Relaxed structures: PdRh on amorphous ZrO2

The learned potential PET-MAD made the oxide and the electrode by melting and quenching. DFT then relaxed the atoms toward forces of 0.1 eV/Å.

A periodic stack of oxide and electrode (O84Pd43Rh42Zr42), relaxed in r2SCAN:
211
Lattice="10.5 0 0 0 10.5 0 0 0 26.3228" pbc="T T T"
Zr 2.484 8.023 0.071
Zr 2.484 2.629 0.244
Zr 10.148 0.268 0.306
O 1.068 9.327 0.319
Zr 10.462 5.768 0.472
Zr 7.95 2.984 0.614
O 3.72 4.151 0.712
O 4.077 6.635 0.953
O 6.382 9.684 1.128
O 6.715 7.056 1.2
O 3.794 1.38 1.3
O 1.207 4.067 1.262
O 3.644 9.215 1.403
O 1.173 1.416 1.532
O 9.081 4.471 1.492
O 1.487 6.764 1.503
O 6.395 4.39 1.582
O 6.524 1.75 1.697
O 9.158 9.547 1.802
O 9.079 1.684 2.008
O 9.548 6.849 2.031
Zr 2.75 5.327 2.174
Zr 5.119 8.029 2.248
Zr 7.594 0.113 2.624
Zr 2.701 0.228 2.612
Zr 7.836 5.859 2.607
Zr 0.283 2.634 3.034
Zr 5.934 3.151 3.259
Zr 10.034 8.3 3.346
O 1.339 9.289 3.318
O 4.171 4.409 3.428
O 3.513 6.988 3.477
O 6.089 6.74 3.602
O 6.158 9.348 3.637
O 4.45 1.837 3.808
O 1.355 4.331 3.806
O 1.879 1.687 4.018
O 7.537 4.265 3.955
O 3.726 9.825 4.105
O 8.518 7.108 4.225
O 6.931 1.386 4.254
O 8.698 9.671 4.363
O 9.954 1.761 4.738
O 0.816 7.111 4.752
Zr 2.53 8.302 4.946
Zr 4.776 5.911 5.01
Zr 5.117 0.383 5.139
Zr 3.314 3.163 5.085
Zr 7.039 8.139 5.135
O 5.42 3.867 5.427
Zr 0.824 5.256 5.687
O 4.545 7.879 5.689
Zr 8.371 0.791 5.814
O 9.481 4.662 5.772
O 3.006 5.259 5.768
O 6.624 6.249 6.035
O 1.754 9.809 5.997
Zr 1.087 1.172 6.114
Zr 7.551 4.395 6.122
O 6.755 10.017 6.136
O 3.642 1.436 6.177
O 1.538 3.203 6.209
O 7.544 2.431 6.716
O 9.935 0.378 6.989
Pd 7.357 7.436 7.794
Pd 4.612 8.137 7.834
Pd 2.527 6.018 7.861
Pd 1.792 8.802 7.918
Pd 4.512 0.459 7.999
Pd 10.187 6.837 8.346
Pd 9.28 2.776 8.431
Pd 1.35 3.35 8.372
Pd 5.242 5.537 8.46
Rh 6.594 2.76 8.597
Pd 3.981 3.185 8.769
Pd 7.957 5.093 8.928
Rh 10.316 0.06 9.008
Rh 2.243 0.925 9.375
Rh 8.521 8.776 9.607
Rh 7.824 0.701 9.653
Rh 6.093 9.446 9.661
Rh 1.8 7.289 9.915
Pd 3.596 9.16 9.992
Rh 10.268 4.749 10.127
Rh 5.352 1.413 10.364
Rh 2.219 4.838 10.434
Rh 6.643 6.966 10.41
Rh 0.311 2.148 10.55
Pd 8.193 3.006 10.844
Pd 5.673 4.186 10.752
Pd 4.15 6.591 10.765
Pd 10.091 7.359 11.067
Rh 3.031 2.614 11.209
Pd 1.411 9.435 11.358
Rh 9.531 10.335 11.472
Rh 8.336 5.597 11.66
Pd 3.715 0.247 12.133
Rh 5.433 8.714 12.089
Pd 6.971 0.382 12.291
Rh 7.972 8.294 12.287
Rh 0.594 3.903 12.433
Rh 1.488 6.353 12.501
Pd 1.3 1.22 12.745
Rh 5.327 2.414 12.704
Pd 3.596 4.676 12.803
Pd 9.253 1.938 12.983
Pd 5.87 6.234 13.024
Rh 7.304 3.983 13.08
Rh 3.461 7.653 13.167
Rh 10.374 8.588 13.417
Rh 9.755 6.057 13.751
Rh 2.197 9.607 13.992
Pd 3.203 2.44 14.237
Rh 8.58 10.202 14.316
Pd 5.023 0.233 14.379
Rh 6.614 8.448 14.47
Rh 7.093 1.957 14.64
Rh 5.408 4.053 14.774
Pd 1.495 4.641 14.787
Pd 9.182 3.681 14.929
Rh 3.818 6.048 15.133
Pd 0.71 1.982 15.152
Pd 7.478 5.862 15.194
Pd 1.3 7.38 15.232
Pd 4.172 8.535 15.627
Rh 8.996 7.975 15.665
Rh 0.285 9.912 15.723
Pd 2.817 0.527 16.04
Rh 6.851 10.403 16.223
Rh 9.036 1.283 16.419
Rh 10.018 5.569 16.366
Rh 5.186 1.943 16.529
Rh 3.482 3.875 16.503
Rh 7.204 3.573 16.708
Rh 5.49 5.571 16.957
Rh 6.529 7.936 17
Pd 1.053 3.447 17.312
Pd 2.128 5.983 17.347
Pd 2.109 8.886 17.463
Pd 4.73 10.032 17.793
Rh 0.598 0.671 17.858
Pd 8.619 9.611 17.913
Pd 8.039 6.026 17.986
Pd 10.313 7.578 17.962
Rh 4.195 7.392 18.089
Pd 3.153 1.907 18.256
Pd 9.126 3.313 18.284
Pd 7.066 1.438 18.454
Pd 5.301 3.542 18.628
O 1.915 0.775 19.649
O 7.397 7.069 19.827
O 0.155 6.763 19.945
O 3.345 7.606 19.997
O 1.82 4.417 20.097
O 5.161 10.013 20.122
O 10.22 2.741 20.19
Zr 3.147 9.605 20.199
O 4.905 4.97 20.358
O 7.432 0.758 20.494
Zr 6.977 8.938 20.506
O 8.356 4.484 20.719
Zr 10.282 4.922 20.671
Zr 1.728 2.419 20.803
Zr 3.126 5.74 20.825
Zr 6.63 5.653 21.009
O 3.753 2.24 21.34
Zr 8.491 2.339 21.272
O 8.84 8.869 21.429
Zr 5.502 1.118 21.488
O 1.537 9.445 21.476
Zr 0.178 7.973 21.554
O 6.553 2.926 21.67
O 5.771 7.576 21.754
O 1.871 6.768 22.191
O 0.525 3.818 22.342
O 3.88 9.963 22.34
O 9.902 6.186 22.538
O 6.622 9.963 22.482
O 3.082 4.635 22.645
O 9.446 1.043 22.652
O 1.766 1.58 22.749
O 6.883 5.334 22.982
O 8.579 3.231 23.293
Zr 8.673 9.75 23.349
O 5.282 1.761 23.408
Zr 3.499 2.76 23.458
Zr 5.184 8.646 23.454
O 0.096 8.95 23.481
Zr 1.881 10.048 23.491
Zr 1.35 5.385 23.632
Zr 6.598 3.345 23.792
O 7.739 7.956 23.889
Zr 10.439 2.493 23.997
Zr 8.499 5.904 24.109
O 3.133 8.767 24.529
O 4.827 4.138 24.599
O 1.845 3.43 24.714
O 10.14 4.782 24.844
O 0.776 0.734 24.891
O 5.83 9.753 25.02
O 5.645 7.104 25.086
O 3.572 1.481 25.181
O 1.562 6.456 25.325
O 7.348 4.596 25.448
O 8.634 9.948 25.441
O 6.681 2.07 25.528
O 9.491 2.209 25.822
O 8.911 6.893 25.858
Zr 7.302 8.332 25.944
Zr 5.389 5.339 26.167
Zr 5.327 0.789 26.264

A periodic stack of oxide and electrode (O84Pd43Rh42Zr42), relaxed in r2SCAN:
211
Lattice="10.5 0 0 0 10.5 0 0 0 26.4586" pbc="T T T"
Zr 5.834 8.48 0.023
Zr 7.251 1.816 0.185
Zr 3.261 0.072 0.285
O 9.877 5.364 0.461
Zr 3.052 3.338 0.556
O 6.421 10.472 0.72
O 6.561 3.831 0.816
Zr 8.905 6.963 0.931
O 4.981 6.696 0.955
O 1.126 2.688 1.146
O 9.007 2.782 1.242
O 4.116 9.004 1.243
O 1.446 10.341 1.305
O 3.873 1.665 1.652
O 1.556 7.58 1.715
O 7.215 8.248 1.667
O 9.53 0.094 1.75
O 3.27 4.851 1.917
Zr 3.423 7.295 2.216
O 6.961 1.705 2.434
O 7.924 5.715 2.374
Zr 7.602 10.04 2.402
Zr 0.013 1.93 2.591
Zr 7.495 3.724 2.721
O 9.508 7.828 2.887
Zr 0.76 9.026 2.858
Zr 4.974 1.412 3.433
O 2.749 8.835 3.6
O 5.875 10.117 3.601
O 5.371 3.509 3.674
O 9.303 3.155 3.762
O 0.583 0.443 3.91
O 1.731 3.068 3.917
Zr 3.218 4.556 3.898
O 4.431 6.414 3.997
Zr 8.203 6.728 4.11
O 1.87 5.989 4.232
O 8.449 10.148 4.346
O 3.399 0.968 4.74
O 7.465 4.716 4.656
O 6.883 7.855 5.136
O 0.629 8.653 5.242
O 6.07 1.578 5.324
O 9.609 6.078 5.363
Zr 2.783 9.579 5.454
Zr 6.723 10.16 5.558
Zr 10.041 0.025 5.717
O 3.707 3.609 5.715
Zr 9.4 3.913 5.71
Zr 2.015 2.347 5.775
Zr 5.961 3.65 5.797
Zr 4.999 7.162 5.767
Zr 1.088 6.568 5.915
O 10.354 2.092 5.99
O 4.836 9.299 5.971
O 2.947 7.539 6.278
O 0.926 4.455 6.362
O 1.561 0.362 6.454
O 5.595 5.505 6.647
O 7.784 3.319 6.725
O 8.29 0.087 6.787
Pd 4.767 10.095 7.955
Pd 7.205 1.98 8.315
Pd 4.363 2.311 8.281
Pd 2.243 0.299 8.448
Pd 0.853 5.277 8.403
Pd 8.777 7.643 8.522
Pd 3.566 7.763 8.492
Pd 9.334 10.31 8.533
Pd 6.095 6.464 8.6
Pd 9.899 2.507 8.758
Pd 3.665 4.973 8.892
Pd 8.643 4.977 8.9
Pd 0.918 8.429 9.147
Pd 6.901 9.604 9.374
Pd 1.936 2.894 9.457
Rh 6.218 4.036 9.66
Rh 4.017 0.457 10.205
Pd 0.465 0.51 10.383
Pd 10.242 6.413 10.521
Pd 6.302 1.356 10.71
Rh 8.302 2.984 10.689
Pd 2.41 6.565 10.681
Rh 7.258 7.391 10.677
Rh 4.775 8.456 10.688
Rh 4.187 3.027 10.845
Rh 9.323 8.95 10.844
Pd 4.946 5.804 11.126
Rh 2.353 9.297 11.301
Pd 0.117 2.837 11.641
Rh 8.116 5.32 11.577
Rh 8.647 0.789 11.806
Rh 2.299 4.302 11.928
Pd 2.334 1.43 11.991
Rh 6.851 9.509 12.108
Pd 6.314 3.698 12.391
Rh 4.423 10.228 12.6
Pd 1.017 7.532 12.731
Rh 10.351 5.094 12.779
Rh 0.011 9.97 12.889
Rh 3.674 7.681 12.976
Pd 8.857 7.675 13.06
Pd 6.259 7.124 13.17
Rh 6.26 1.259 13.481
Rh 3.993 2.739 13.452
Rh 4.413 5.221 13.646
Pd 8.598 2.621 13.74
Rh 0.642 1.729 13.984
Pd 2.309 10.04 14.052
Rh 1.988 5.347 14.183
Pd 8.02 5.27 14.26
Rh 8.331 10.241 14.261
Pd 5.846 9.447 14.766
Rh 5.971 3.57 15.002
Rh 10.387 6.693 14.965
Rh 10.415 3.958 15.137
Rh 4.684 7.121 15.338
Rh 2.173 7.672 15.282
Pd 4.336 1.302 15.545
Rh 2.341 3.126 15.486
Rh 8.026 7.888 15.599
Pd 10.455 9.23 15.606
Rh 6.974 1.281 15.982
Rh 9.58 1.294 15.996
Rh 4.125 4.788 16.244
Rh 1.613 0.793 16.316
Rh 3.64 9.433 16.264
Rh 8.165 3.547 16.372
Rh 6.639 5.784 16.547
Pd 1.49 5.43 16.857
Rh 9.314 5.712 16.925
Pd 5.823 8.445 17.348
Rh 8.15 9.884 17.353
Pd 0.374 3.012 17.703
Pd 5.822 3.288 17.814
Pd 3.296 7.333 17.754
Pd 5.349 0.483 17.894
Pd 3.189 2.174 17.889
Pd 0.486 8.007 17.88
Rh 8.059 7.457 18.132
Rh 10.432 0.285 18.19
Rh 8.167 1.836 18.286
Rh 2.446 9.963 18.373
Pd 3.416 4.755 18.639
Pd 7.953 4.583 18.903
Pd 5.618 6.162 18.904
Zr 0.582 5.487 19.479
O 7.587 8.276 19.902
O 0.89 7.39 20.001
O 10.051 0.007 20.231
O 0.871 3.506 20.197
O 7.951 1.693 20.36
O 9.32 5.432 20.397
O 2.485 9.367 20.409
O 4.629 2.219 20.455
O 2.413 5.365 20.558
Zr 10.104 2.085 20.728
O 4.848 6.758 20.836
Zr 7.8 10.085 20.76
Zr 6.359 3.24 20.967
Zr 2.894 7.315 21.049
Zr 3.005 3.421 21.104
Zr 3.793 0.255 21.185
Zr 8.181 6.869 21.241
O 5.842 10.302 21.179
O 2.224 1.585 21.276
O 7.073 5.19 21.765
Zr 0.587 9.489 21.82
O 9.186 8.633 21.859
O 4.756 4.141 22.09
O 9.223 3.052 22.303
O 0.118 1.049 22.454
O 4.244 8.738 22.516
O 1.472 7.815 22.57
O 6.796 7.896 22.671
O 6.785 2.658 22.79
Zr 5.361 6.303 22.832
O 7.761 0.02 22.862
O 2.281 10.141 22.879
O 3.296 6.272 22.959
O 4.352 1.115 23.068
O 2.539 3.393 23.21
O 8.878 6.473 23.24
Zr 8.343 4.473 23.445
Zr 5.754 9.864 23.4
Zr 2.006 1.411 23.758
Zr 9.027 1.357 23.793
Zr 4.979 2.949 23.953
Zr 8.581 8.35 24.022
O 10.069 9.752 23.994
Zr 1.743 5.325 24.142
O 10.352 4.645 24.18
O 6.34 4.85 24.192
Zr 2.934 8.343 24.174
O 4.957 7.142 24.784
O 6.97 9.166 24.902
O 0.36 1.688 24.993
O 8.469 3.101 25.026
O 6.008 1.761 25.131
O 1.959 6.953 25.18
O 4.438 9.66 25.154
O 1.888 9.874 25.341
O 3.146 1.785 25.485
O 4.303 4.155 25.565
O 8.658 0.649 25.698
O 1.736 4.259 25.806
O 7.404 6.748 26.002
Zr 10.268 3.626 26.134
O 9.581 8.394 26.082
Zr 10.466 10.201 26.129
Zr 5.841 5.398 26.156

A periodic stack of oxide and electrode (O84Pd43Rh42Zr42), relaxed in r2SCAN:
211
Lattice="10.5 0 0 0 10.5 0 0 0 26.4341" pbc="T T T"
O 3.816 3.115 0.09
O 8.81 4.329 0.149
O 4.566 10.175 0.074
Zr 6.454 6.188 0.176
Zr 3.649 8.444 0.231
Zr 8.099 9.352 0.165
Zr 1.561 5.61 0.261
Zr 7.716 2.509 0.397
O 0.458 0.876 0.559
Zr 1.913 2.335 0.804
O 5.857 1.669 0.891
O 4.71 6.726 0.901
O 8.347 0.691 1.063
O 6.476 4.293 1.191
O 2.252 7.26 1.37
O 6.564 9.06 1.472
O 7.923 6.666 1.563
O 1.995 4.208 1.705
O 0.006 6.109 1.665
O 3.402 1.295 1.929
Zr 4.787 3.442 1.896
O 9.316 9.026 1.939
Zr 8.883 4.959 2.233
Zr 5.303 0.136 2.284
Zr 9.887 0.638 2.396
O 8.665 2.804 2.403
O 3.988 8.989 2.374
O 0.976 1.987 2.77
Zr 0.544 7.765 2.773
O 0.997 9.8 3.009
O 4.04 4.912 3.086
Zr 3.985 6.968 3.069
Zr 7.587 8.175 3.097
O 5.604 2.276 3.281
O 6.035 6.884 3.324
O 6.883 10.136 3.635
Zr 2.382 0.711 3.655
Zr 1.779 4.303 3.841
O 10.223 4.333 3.787
O 1.945 6.621 3.845
O 9.44 7.429 4.03
O 7.611 4.76 4.07
O 3.004 2.728 4.242
O 4.275 0.368 4.425
O 9.339 0.961 4.407
Zr 8.62 2.99 4.562
Zr 4.885 2.621 5.191
Zr 6.29 6.01 5.23
O 4.366 6.785 5.165
O 7.256 8.095 5.21
O 2.625 8.768 5.406
O 1.664 0.709 5.647
O 7.008 1.907 5.553
Zr 7.169 10.337 5.602
O 2.143 4.866 5.721
O 5.382 4.375 6.01
O 9.918 2.84 6.122
Zr 2.447 6.873 6.073
Zr 9.083 7.585 6.197
O 0.442 7.118 6.301
O 9.043 9.716 6.345
Zr 10.365 0.916 6.355
Zr 3.571 10.199 6.36
O 4.018 1.725 6.727
O 7.795 6.057 6.736
O 5.6 9.854 6.683
Pd 0.738 4.542 7.258
Pd 4.806 4.767 8.165
Pd 4.511 7.414 8.169
Pd 7.519 2.339 8.468
Rh 7.587 4.993 8.526
Pd 4.837 2.133 8.566
Pd 2.14 8.877 8.743
Rh 4.768 9.958 8.703
Pd 7.461 10.163 8.749
Pd 2.164 1.033 8.831
Rh 2.209 6.185 8.946
Pd 9.94 1.035 9.025
Pd 9.886 6.273 9.032
Pd 9.89 8.907 8.976
Rh 2.271 3.616 9.098
Rh 9.86 3.659 9.152
Pd 6.154 6.291 10.431
Rh 6.121 3.681 10.503
Rh 3.786 4.971 10.562
Pd 3.651 7.648 10.638
Pd 6.073 1.03 10.742
Pd 6.179 8.879 10.748
Rh 0.872 7.605 10.838
Rh 3.599 10.284 10.804
Rh 0.922 2.334 10.91
Rh 3.688 2.359 10.866
Rh 0.917 4.949 10.87
Rh 0.916 10.202 10.891
Pd 8.533 2.28 10.978
Rh 8.582 4.941 11.011
Rh 8.607 7.577 11.032
Rh 8.628 10.129 11.104
Pd 2.433 6.318 12.666
Pd 2.415 1.061 12.843
Pd 2.448 3.7 12.783
Rh 10.093 3.693 12.781
Rh 7.384 6.252 12.849
Rh 10.127 6.307 12.757
Rh 5.055 7.487 12.805
Pd 2.444 8.943 12.813
Rh 10.108 8.905 12.828
Pd 10.081 1.063 12.861
Rh 7.352 3.61 12.878
Pd 4.99 4.864 12.881
Rh 4.914 10.06 12.962
Pd 7.358 0.971 13.057
Rh 7.42 8.8 13.149
Pd 4.992 2.21 13.222
Rh 1.006 5.041 14.619
Pd 1.02 2.427 14.704
Pd 8.757 5.007 14.663
Pd 1.127 7.644 14.732
Rh 1.008 10.273 14.711
Rh 8.852 10.107 14.839
Pd 3.627 5.932 15.005
Rh 4.129 8.575 14.996
Rh 3.743 0.565 15.128
Pd 8.383 2.308 15.134
Pd 6.144 6.78 15.078
Rh 6.288 10.199 15.108
Pd 6.223 4.092 15.221
Pd 3.55 3.267 15.256
Rh 7.616 8.373 16.348
Rh 10.234 3.815 16.526
Pd 10.089 6.436 16.51
Rh 10.333 1.166 16.574
Pd 5.582 1.872 16.616
Rh 10.155 9.024 16.657
Rh 2.263 9.359 16.665
Rh 7.612 5.636 16.95
Rh 1.992 5.267 17.052
Rh 3.513 7.282 17.267
Pd 7.967 0.289 17.358
Rh 2.001 2.852 17.391
Pd 4.678 4.596 17.359
Pd 5.392 9.625 17.501
Rh 3.301 0.952 17.566
Pd 7.796 3.08 17.6
Rh 5.833 7.007 17.811
Rh 1.195 7.6 18.345
Pd 8.756 7.647 18.559
Pd 0.849 10.434 18.644
Pd 10.343 2.448 18.809
Pd 9.544 5.038 18.762
Pd 3.261 9.308 19.12
Zr 5.987 1.308 19.368
O 7.758 0.37 19.598
O 7.108 3.068 19.631
O 5.48 6.491 19.764
O 2.959 4.823 20.02
O 4.644 2.52 20.399
Zr 4.869 4.609 20.375
O 1.161 7.13 20.395
O 7.582 8.204 20.447
Zr 5.362 8.312 20.692
O 0.167 10.216 20.654
O 0.13 3.155 20.789
Zr 1.164 5.098 20.77
O 5.269 10.399 20.759
O 9.355 5.308 20.931
Zr 8.664 9.898 21.109
Zr 8.432 3.378 21.157
O 2.587 0.102 21.511
O 6.848 4.861 21.607
Zr 1.519 8.822 21.586
O 3.575 7.973 21.682
Zr 8.044 6.636 21.794
O 9.049 1.425 21.932
Zr 0.802 1.463 21.891
Zr 4.215 1.316 22.089
O 9.63 8.149 22.134
O 2.514 2.511 22.187
O 6.398 2.131 22.331
O 4.452 5.093 22.41
O 6.161 7.634 22.517
O 1.764 5.164 22.664
O 7.534 9.957 22.8
O 0.613 10.376 23.236
O 8.244 3.564 23.28
O 1.579 7.714 23.326
Zr 6.031 4.009 23.444
Zr 3.401 6.648 23.353
O 0.437 2.892 23.516
O 8.822 6.119 23.592
O 4.817 0.184 23.747
Zr 7.772 1.369 23.69
O 4.291 2.812 23.822
Zr 2.34 3.582 24.012
Zr 10.179 7.563 24.075
Zr 6.05 9.017 24.08
Zr 9.668 4.102 24.704
O 4.351 7.909 24.696
O 6.182 5.315 24.865
O 6.497 2.553 25.015
O 2.869 5.498 25.016
Zr 0.937 0.002 25.218
O 7.083 0.007 25.215
O 9.032 2.084 25.237
O 2.456 1.417 25.256
O 0.146 6.013 25.293
O 9.731 9.088 25.319
Zr 4.714 1.473 25.521
O 7.093 7.887 25.478
O 1.068 3.687 25.807
O 1.946 8.978 25.777

A periodic stack of oxide and electrode (O84Pd43Rh42Zr42), relaxed in r2SCAN:
211
Lattice="10.5 0 0 0 10.5 0 0 0 26.8034" pbc="T T T"
O 4.541 2.381 0.079
Zr 3.869 7.186 0.189
O 2.554 0.375 0.349
Zr 8.756 8.945 0.379
Zr 6.811 5.56 0.492
O 4.92 9.001 0.494
Zr 9.818 4.028 0.58
O 8.515 2.22 0.714
O 1.097 2.713 0.71
Zr 6.441 2.189 1.145
O 2.171 8.011 1.061
O 10.492 10.394 1.089
O 7.294 7.682 1.231
O 0.663 5.179 1.387
O 5.024 6.192 1.514
O 9.884 7.78 1.58
O 3.12 4.093 1.714
O 7.883 10.122 1.822
O 6.205 4.04 1.856
O 8.376 5.266 1.947
O 5.252 0.79 2.005
Zr 1.909 9.821 2.011
Zr 5.988 9.234 2.31
Zr 9.388 1.148 2.477
Zr 1.191 6.744 2.532
O 9.848 3.168 2.679
Zr 1.521 3.211 2.841
Zr 8.443 7.174 3.041
O 1.149 1.076 3.096
O 7.439 1.987 3.137
O 3.839 9.576 3.062
Zr 4.158 5.038 3.204
O 3.257 6.947 3.289
Zr 7.651 4.043 3.512
O 1.312 8.757 3.607
O 3.514 2.722 3.749
O 1.804 5.012 3.741
O 6.432 7.785 3.66
O 10.271 6.675 3.914
Zr 4.391 0.966 4.06
O 6.267 10.293 4.245
O 5.767 4.335 4.291
O 9.421 0.866 4.491
O 8.705 8.584 4.516
O 8.01 5.733 4.575
Zr 3.117 8.347 4.775
O 1.058 2.95 5.046
O 2.859 0.108 5.161
Zr 0.932 0.882 5.261
Zr 7.492 1.267 5.254
O 3.728 5.271 5.308
O 8.09 3.277 5.478
O 5.479 1.911 5.551
Zr 6.84 8.591 5.599
Zr 10.173 7.736 5.708
Zr 1.727 4.816 5.799
O 1.785 7.176 5.828
O 4.824 8.406 5.918
Zr 4.872 3.809 6.151
O 0.313 9.634 6.173
O 10.301 5.539 6.282
Zr 8.251 5.097 6.529
O 7.506 10.256 6.549
O 8.177 7.286 6.682
O 2.928 3.586 6.971
O 6.31 4.869 7.067
Pd 4.122 9.568 7.746
Pd 1.847 1.877 7.847
Pd 1.741 8.2 7.867
Pd 10.417 10.356 8.119
Pd 4.184 6.906 8.251
Pd 7.134 0.789 8.394
Pd 10.341 6.134 8.353
Pd 4.555 1.59 8.717
Rh 6.315 3.649 8.805
Pd 8.271 7.933 8.821
Pd 3.705 4.282 8.906
Pd 8.933 3.838 9.156
Rh 1.153 4.082 9.416
Rh 2.387 10.352 9.422
Pd 5.819 8.816 9.626
Pd 0.034 1.794 9.849
Rh 6.56 6.027 9.928
Rh 1.915 6.563 9.901
Rh 0.27 8.496 10.135
Pd 8.713 10.249 10.287
Rh 6.737 1.878 10.623
Rh 9.163 6.227 10.594
Pd 2.811 2.207 10.695
Rh 4.258 6.668 10.742
Rh 4.628 0.204 10.914
Rh 5.115 4.048 11.095
Pd 2.667 8.692 11.366
Rh 7.739 4.053 11.534
Rh 2.489 4.705 11.538
Rh 7.465 7.971 11.466
Rh 10.406 4.326 11.609
Pd 1.033 0.358 11.788
Rh 9.001 1.862 11.943
Rh 0.693 6.828 12.18
Rh 7.109 10.358 12.387
Rh 5.111 8.617 12.479
Pd 9.615 9.006 12.481
Rh 5.861 6.096 12.593
Pd 5.268 2.016 12.824
Pd 8.498 6.096 13.105
Rh 3.505 0.092 13.172
Rh 3.266 6.764 13.193
Pd 2.053 2.415 13.304
Rh 4.019 4.264 13.466
Pd 1.458 9.002 13.767
Pd 9.545 3.67 13.957
Pd 6.734 4.088 13.994
Pd 1.383 5.02 14.006
Pd 10.313 0.935 14.195
Pd 7.721 1.676 14.239
Pd 6.649 7.74 14.575
Rh 8.387 9.604 14.623
Rh 5.742 10.495 14.566
Rh 9.979 7.342 14.704
Pd 3.962 8.649 14.991
Rh 4.939 5.843 15.148
Pd 4.135 2.449 15.299
Pd 2.239 0.54 15.411
Rh 1.851 7.188 15.596
Pd 0.971 2.859 15.809
Pd 8.161 5.621 15.763
Rh 0.209 9.331 16.089
Rh 0.168 5.373 16.319
Pd 8.73 3.071 16.409
Pd 2.805 4.846 16.365
Rh 6.473 1.351 16.534
Rh 6.036 3.884 16.508
Rh 8.851 0.43 16.731
Rh 8.27 8.258 16.754
Pd 5.814 9.167 16.978
Rh 3.906 7.164 17.219
Rh 6.294 6.568 17.261
Rh 2.547 9.263 17.268
Rh 4.109 0.684 17.375
Pd 0.851 1.041 17.773
Rh 2.955 2.804 17.869
Rh 0.422 3.769 18.18
Pd 9.238 6.311 18.238
Pd 1.339 7.122 18.179
Rh 4.616 4.867 18.405
Rh 7.274 4.556 18.541
Pd 9.822 9.151 18.596
Pd 7.15 0.067 18.796
Pd 8.65 2.289 18.845
Pd 5.583 2.388 18.826
O 0.559 0.094 19.876
Zr 2.607 0.012 20.077
O 0.746 4.365 20.102
O 4.13 9.112 20.134
O 1.723 7.492 20.256
O 7.965 5.268 20.412
O 3.784 5.39 20.469
O 3.005 1.837 20.631
Zr 2.542 3.745 20.697
Zr 5.961 5.268 20.735
O 5.753 7.242 20.832
O 7.639 0.079 20.874
O 8.383 2.537 20.988
Zr 3.594 7.407 21.145
Zr 9.653 0.806 21.156
Zr 9.514 4.295 21.172
Zr 6.003 9.339 21.193
O 5.265 0.568 21.847
Zr 0.488 7.829 21.832
O 2.148 9.622 21.907
O 0.348 2.298 21.953
O 9.961 6.156 21.989
O 9.816 9.469 22.043
Zr 6.732 1.809 22.081
O 5.9 3.741 22.073
O 2.254 4.236 22.653
O 4.594 8.542 22.693
O 2.216 7.237 22.837
O 7.133 8.758 22.923
O 4.735 5.965 23.151
O 8.42 0.925 23.313
O 9.294 4.036 23.252
Zr 0.719 3.239 23.73
O 7.268 5.912 23.72
Zr 2.856 9.315 23.777
Zr 8.819 9.379 23.904
O 6.492 2.374 24.03
Zr 5.907 7.497 24.036
O 10.119 7.782 23.957
Zr 5.876 4.324 24.186
Zr 2.846 5.735 24.195
Zr 9.335 5.916 24.208
O 0.807 5.128 24.582
O 4.188 10.493 24.613
O 1.232 10.114 24.704
O 3.997 4.057 24.764
O 3.626 7.711 24.977
O 1.962 2.318 25.078
Zr 8.015 1.831 25.265
O 9.954 2.612 25.432
O 7.824 8.285 25.392
O 9.202 0.016 25.676
O 5.654 6.311 25.778
Zr 0.728 0.916 26.104
O 6.874 3.775 26.078
O 8.897 5.453 26.174
O 6.581 0.821 26.325
O 2.81 5.589 26.284
Zr 4.52 0.356 26.462
Zr 2.943 3.51 26.563
